Relaxed surfaces of Hg2CdSe2S (Cmc21)

Miller indices refer to the conventional cell with roughly a = 13.1 Å, b = 7.5 Å, c = 7.1 Å. A slab's termination, or an adsorbate's site, needn't be the most stable one. Unless it was free, the lattice is the bulk crystal's, which may come from another functional.

A (100) slab (4 Cd, 8 Hg, 4 S and 8 Se atoms), relaxed in r2SCAN+rVV10:
24
Lattice="6.9895 0 0 0 7.3974 0 0 0 24.9899" pbc="T T F"
Se 6.163 1.391 7
Se 2.668 6.006 7
Hg 3.766 0.807 7.751
Hg 0.271 6.59 7.751
Cd 0.059 2.561 9.186
Cd 3.554 4.836 9.186
S 2.612 2.475 9.303
S 6.107 4.922 9.303
Se 6.091 1.242 11.31
Se 2.596 6.156 11.31
Hg 3.408 1.316 11.472
Hg 6.903 6.082 11.472
Hg 6.903 2.383 13.518
Hg 3.408 5.014 13.518
Se 2.596 2.457 13.679
Se 6.091 4.94 13.679
S 6.107 1.224 15.687
S 2.612 6.174 15.687
Cd 3.554 1.138 15.804
Cd 0.059 6.26 15.804
Hg 0.271 2.892 17.239
Hg 3.766 4.506 17.239
Se 2.668 2.308 17.989
Se 6.163 5.09 17.989

A (110) slab (4 Cd, 8 Hg, 4 S and 8 Se atoms), relaxed in r2SCAN+rVV10 with the first 8 atoms held:
24
Lattice="6.9895 0 0 0 7.4019 0 0 0 25.1373" pbc="T T F"
Se 2.668 1.196 11.54
Hg 6.987 1.161 11.519
Cd 3.622 6.133 11.468
S 6.155 6.146 11.491
Se 2.668 4.961 13.637
Hg 6.987 4.96 13.598
Hg 3.493 2.442 13.738
Se 6.163 2.441 13.699
Se 2.716 1.431 7.067
Se 6.202 5.943 7.126
Hg 0.323 0.763 7.732
Hg 3.821 6.634 7.803
Hg 3.434 2.538 9.36
Se 6.145 2.485 9.386
Cd 0.095 4.97 9.423
S 2.656 5.002 9.413
Hg 3.53 6.238 15.821
Cd 0.069 1.193 15.873
S 2.638 1.275 15.856
Se 6.203 6.106 15.86
Cd 3.856 2.928 17.307
Hg 0.447 4.297 17.545
S 6.138 2.295 17.961
Se 2.768 5.12 18.118

A (310) slab (6 Cd, 12 Hg, 6 S and 12 Se atoms), relaxed in r2SCAN+rVV10:
36
Lattice="6.9895 0 0 0 12.8153 0 0 0 23.1634" pbc="T T F"
Se 2.731 4.15 6.906
Se 2.752 12.787 7.004
S 2.625 8.68 7.097
Hg 0.389 4.336 7.885
Hg 3.299 6.455 7.912
Cd 0.376 8.592 8.038
Hg 0.409 12.758 7.966
Cd 3.537 10.667 8.365
Hg 3.321 2.077 8.474
Se 6.085 2.125 8.619
Se 6.01 6.438 8.57
S 6.097 10.677 8.626
Se 2.623 6.335 10.706
S 2.582 2.18 10.927
Se 2.56 10.709 10.856
Cd 0.03 2.158 11.108
Hg 0.017 6.347 11.142
Hg 6.852 10.762 11.144
Hg 3.512 0.069 12.021
Hg 3.357 8.469 12.019
Cd 3.524 4.258 12.056
S 6.077 4.236 12.236
Se 6.055 8.522 12.308
Se 6.118 0.08 12.458
Se 2.59 4.291 14.545
S 2.602 8.554 14.537
Se 2.516 12.793 14.594
Hg 6.815 4.338 14.689
Cd 0.042 8.563 14.798
Cd 3.87 10.639 15.125
Hg 3.904 6.473 15.198
Hg 3.884 2.08 15.279
Hg 6.794 12.776 15.252
S 6.12 10.551 16.066
Se 6.247 6.444 16.159
Se 6.225 2.265 16.257

A (010) slab (6 Cd, 12 Hg, 6 S and 12 Se atoms), relaxed in r2SCAN+rVV10:
36
Lattice="6.9895 0 0 0 12.8232 0 0 0 23.1576" pbc="T T F"
S 6.114 0 6.989
Se 6.213 4.387 6.981
Se 6.213 8.436 6.981
Cd 3.868 0 7.943
Hg 3.88 4.291 7.97
Hg 3.88 8.532 7.97
Hg 6.817 2.121 8.11
Hg 6.817 10.702 8.11
Cd 0.042 6.412 8.481
Se 2.54 2.14 8.611
S 2.617 6.412 8.649
Se 2.54 10.683 8.611
Se 6.097 2.091 10.792
Se 6.097 10.732 10.792
S 6.074 6.412 10.851
Cd 3.521 6.412 11.048
Hg 3.459 2.129 11.195
Hg 3.459 10.694 11.195
Hg 6.954 4.283 11.963
Hg 6.954 8.541 11.963
Cd 0.026 0 12.109
S 2.579 0 12.307
Se 2.602 4.32 12.365
Se 2.602 8.503 12.365
S 6.112 0 14.508
Se 6.034 4.271 14.547
Se 6.034 8.552 14.547
Cd 3.537 0 14.677
Hg 3.323 4.291 15.048
Hg 3.323 8.532 15.048
Hg 0.385 2.121 15.188
Cd 0.373 6.412 15.214
Hg 0.385 10.702 15.188
Se 2.718 2.025 16.176
S 2.619 6.412 16.169
Se 2.718 10.798 16.176
